Relaxed crystal structures

MnPu2N3 (Immm), relaxed in r2SCAN:
{"group": "Immm", "cell": {"a": 3.404, "b": 3.785, "c": 12.279}, "sites": [["Mn", "2a", 0, 0, 0], ["Pu", "4i", 0, 0, 0.3546], ["N", "2d", 0.5, 0, 0.5], ["N", "4i", 0, 0, 0.1631]]}

MnFeN2 (P4/mmm), relaxed in r2SCAN:
{"group": "P4/mmm", "cell": {"a": 2.979, "c": 4.095}, "sites": [["Mn", "1a", 0, 0, 0], ["Fe", "1d", 0.5, 0.5, 0.5], ["N", "1c", 0.5, 0.5, 0], ["N", "1b", 0, 0, 0.5]]}

Mn2NH (P-3m1), relaxed in r2SCAN:
{"group": "P-3m1", "cell": {"a": 2.875, "c": 4.744}, "sites": [["Mn", "2d", "1/3", "2/3", 0.2495], ["N", "1a", 0, 0, 0], ["H", "1b", 0, 0, 0.5]]}

Mn2ON (P4/mmm), relaxed in r2SCAN:
{"group": "P4/mmm", "cell": {"a": 2.989, "c": 4.488}, "sites": [["Mn", "1a", 0, 0, 0], ["Mn", "1d", 0.5, 0.5, 0.5], ["N", "1c", 0.5, 0.5, 0], ["O", "1b", 0, 0, 0.5]]}
